Relaxed surfaces of SnNa2S3 (C2/m)

Miller indices refer to the conventional cell with roughly a = 6.6 Å, b = 11.4 Å, c = 6.9 Å, beta = 108.5°. A slab's termination, or an adsorbate's site, needn't be the most stable one. Unless it was free, the lattice is the bulk crystal's, which may come from another functional.

A (10-1) slab (16 Na, 24 S and 8 Sn atoms), relaxed in r2SCAN+rVV10:
48
Lattice="7.9172 0 0 0 11.4892 0 0 0 23.4481" pbc="T T F"
S 6.098 3.567 7.248
S 6.098 7.923 7.248
S 1.414 0 7.323
Na 3.991 5.745 7.437
Na 7.872 5.745 7.44
Na 3.93 1.834 7.563
Na 3.93 9.656 7.563
S 6.028 0 7.721
S 1.827 3.584 7.791
S 1.827 7.905 7.791
Sn 7.735 1.908 7.901
Sn 7.735 9.581 7.901
Na 5.796 3.912 10.143
Na 5.796 7.577 10.143
S 3.593 5.745 10.211
Sn 1.863 3.829 10.331
S 0.133 5.745 10.323
Sn 1.863 7.66 10.331
Na 1.839 0 10.351
Na 5.753 0 10.437
S 7.866 2.044 10.356
S 7.866 9.445 10.356
S 3.707 2.05 10.538
S 3.707 9.439 10.538
S 1.822 3.695 12.91
S 1.822 7.795 12.91
Na 7.693 5.745 13.011
S 5.396 0 13.125
Sn 3.666 1.915 13.117
S 5.58 3.7 13.092
Na 3.69 5.745 13.097
S 5.58 7.789 13.092
Sn 3.666 9.574 13.117
S 1.936 0 13.237
Na 7.65 1.832 13.306
Na 7.65 9.657 13.306
Sn 5.711 3.836 15.548
Sn 5.711 7.653 15.548
S 3.702 2.16 15.657
S 7.418 5.745 15.727
S 3.702 9.329 15.657
Na 1.599 3.911 15.886
Na 1.599 7.578 15.886
Na 1.538 0 16.011
Na 5.574 0 16.008
S 4.115 5.745 16.125
S 7.348 2.178 16.2
S 7.348 9.311 16.2

A (131) slab (16 Na, 24 S and 8 Sn atoms), relaxed in r2SCAN+rVV10:
48
Lattice="8.8022 0 0 -3.8222 10.3448 0 0 0 23.4299" pbc="T T F"
S 1.981 6.168 7.211
S 3.389 1.555 7.326
S 3.843 10.074 7.341
Na -0.763 5.654 7.44
Na 4.527 7.373 7.481
Na 6.422 2.156 7.573
Na 1.132 9.044 7.553
S 0.389 2.979 7.656
Sn 2.75 3.96 7.843
S 5.283 4.641 7.783
S -1.632 8.535 7.778
Sn 1.093 0.549 7.911
Na 1.845 6.564 10.115
S -0.996 5.826 10.239
Na 3.445 9.985 10.227
Na 3.762 1.377 10.319
S 2.927 4.038 10.302
Sn 5.442 4.848 10.33
Sn -1.739 8.274 10.331
S 1.165 0.374 10.367
Na 0.19 3.182 10.393
S 4.684 7.31 10.387
S 6.322 2.432 10.526
S 0.714 9.064 10.498
S 5.336 4.71 12.904
S -1.681 8.423 12.932
Na 2.665 3.96 13.037
S 3.152 10.177 13.043
Sn 6.216 2.294 13.099
S -0.072 3.104 13.128
Na -0.906 5.765 13.111
S 1.69 6.768 13.063
Sn 0.773 9.213 13.099
S 3.851 1.316 13.191
Na 4.39 7.502 13.203
Na 1.011 0.578 13.315
Sn 1.762 6.594 15.519
S 6.375 2.501 15.646
Sn 0.105 3.182 15.587
S 0.665 8.951 15.652
S 2.467 4.163 15.774
Na 5.236 4.986 15.857
Na -2.099 8.443 15.877
Na 3.309 10.114 15.948
Na 3.619 1.488 15.99
S -0.534 5.587 16.104
S 3.992 7.413 16.089
S 0.875 0.974 16.219

A (11-1) slab (12 Na, 18 S and 6 Sn atoms), relaxed in r2SCAN+rVV10:
36
Lattice="6.6317 0 0 -2.2002 7.6053 0 0 0 29.6419" pbc="T T F"
S -1.426 6.355 7.232
Na 0.663 4.539 7.866
Sn 1.963 0.088 8.71
S 2.416 2.515 8.964
S 1.833 6.647 9.115
Na 4.028 5.152 9.565
Na 5.02 1.418 9.84
S 0.696 0.125 10.827
S -0.442 3.716 10.888
Sn 1.657 2.398 11.523
Na 0.706 6.167 11.637
S 2.918 4.52 12.182
S 3.793 1.227 12.375
Sn 4.996 3.363 13.159
Na 3.767 7.114 13.183
S 0.473 2.036 13.787
S -0.728 5.58 14.098
Na 2.765 0.516 14.821
Na 1.665 4.319 14.821
S 4.058 3.057 15.543
S 2.857 6.602 15.855
Na -0.437 1.524 16.459
Sn 4.965 5.274 16.483
S -0.463 7.411 17.267
S 0.412 4.118 17.46
Na 2.624 2.47 18.005
Sn 1.673 6.239 18.119
S 4.834 0.907 18.815
S 3.771 4.921 18.754
Na -1.69 7.22 19.802
Na -0.698 3.485 20.077
S 1.497 1.991 20.527
S 0.914 6.122 20.677
Sn 3.567 0.945 20.932
Na 2.667 4.099 21.776
S 4.756 2.282 22.41

A (111) slab (12 Na, 18 S and 6 Sn atoms), relaxed in r2SCAN+rVV10:
36
Lattice="6.6317 0 0 -2.2096 10.1029 0 0 0 24.8567" pbc="T T F"
S 3.725 7.077 7.191
Na -2.009 9.737 7.397
S 2.099 2.883 7.466
Sn 2.534 5.236 8.046
Na -0.546 3.542 8.56
S 0.436 6.084 8.693
Na 1.663 8.502 8.737
S 4.91 1.008 8.869
S -0.639 9.926 9.801
Sn 2.786 2.093 9.857
Na 4.96 7.149 9.9
S 3.79 4.491 10.013
Sn 6.09 0.641 11.125
S 0.67 2.901 11.064
Na 1.509 5.739 11.263
S 2.96 8.348 11.354
S 3.972 1.687 12.122
Na 4.987 4.264 12.428
Na 0.566 9.315 12.428
S -0.63 6.84 12.735
S 0.382 0.179 13.503
Na 1.833 2.788 13.594
Sn 3.884 7.886 13.732
S 2.672 5.626 13.793
S -0.447 4.036 14.844
Na 5.014 1.378 14.957
Sn 0.557 6.435 15
S 1.771 8.704 15.055
S -1.568 7.52 15.988
Na 1.68 0.025 16.12
S 2.906 2.443 16.163
Na 3.888 4.985 16.297
Sn 0.808 3.291 16.81
S 1.244 5.645 17.391
Na 3.142 8.893 17.459
S 6.249 1.45 17.666
